Relaxed structures from a DFT study of these cases:
- a 2-atom Ni cluster on bare Ge(100), with buckled dimers (p(2×2))
- a single Ni adatom on bare Ge(100), with buckled dimers (p(2×2))
- a 3-atom Ni cluster on bare Ge(100), with buckled dimers (p(2×2))

They can include metastable forms and reference structures, such as a clean host or a free molecule. Learned potentials proposed many of the starting structures, and made any amorphous part.

A slab (Ge56H16Ni3), relaxed in rev-vdW-DF2 with the first 32 atoms held:
75
Lattice="11.3135 0 0 0 11.3135 0 0 0 28.2" pbc="T T F"
H 3.683 0.842 2.007
H 9.322 0.855 2
H 4.815 1.974 2.007
H 10.459 1.992 2
H 0.855 3.665 2
H 6.499 3.683 2.007
H 1.992 4.802 2
H 7.63 4.815 2.007
H 3.665 6.512 2
H 9.34 6.499 2.007
H 4.802 7.648 2
H 10.472 7.63 2.007
H 0.842 9.34 2.007
H 6.512 9.322 2
H 1.974 10.472 2.007
H 7.648 10.459 2
Ge 2.828 0 2.938
Ge 8.485 0 2.938
Ge 0 2.828 2.938
Ge 5.657 2.828 2.938
Ge 2.828 5.657 2.938
Ge 8.485 5.657 2.938
Ge 0 8.485 2.938
Ge 5.657 8.485 2.938
Ge 1.414 1.414 4.352
Ge 7.071 1.414 4.352
Ge 4.243 4.242 4.352
Ge 9.899 4.242 4.352
Ge 1.414 7.071 4.352
Ge 7.071 7.071 4.352
Ge 4.243 9.899 4.352
Ge 9.899 9.899 4.352
Ge 8.501 2.801 5.82
Ge 2.782 2.87 5.789
Ge 0.026 5.627 5.774
Ge 5.646 5.674 5.823
Ge 2.862 8.454 5.801
Ge 8.423 8.536 5.794
Ge 0.028 11.299 5.764
Ge 5.67 11.304 5.802
Ge 9.949 7.136 7.096
Ge 4.18 1.406 7.157
Ge 9.964 1.381 7.233
Ge 7.106 4.272 7.244
Ge 1.458 9.906 7.187
Ge 1.368 4.23 7.317
Ge 4.269 7.091 7.334
Ge 7.011 9.892 7.351
Ge 2.848 -0.001 8.646
Ge 5.647 2.739 8.598
Ge 8.57 5.818 8.615
Ge 0.04 8.479 8.582
Ge 2.804 5.656 8.746
Ge 8.624 11.225 8.695
Ge 11.289 2.779 8.786
Ge 5.638 8.473 8.905
Ni 7.325 4.222 9.899
Ge 7.553 1.726 9.996
Ge 1.558 1.478 10.212
Ge 1.427 7.174 10.181
Ge 9.848 9.671 10.216
Ge 9.711 4.059 10.28
Ge 7.106 6.961 10.264
Ge 4.107 9.937 10.267
Ge 4.079 4.413 10.498
Ni 5.542 2.71 10.918
Ge 10.509 6.309 10.956
Ge 0.707 10.583 10.961
Ge 4.943 0.569 11.7
Ge 5.972 5.338 11.911
Ge 8.826 7.999 11.886
Ge 2.383 8.873 11.86
Ge 3.145 2.456 11.986
Ni 7.066 1.231 12.207
Ge 7.774 3.448 12.205
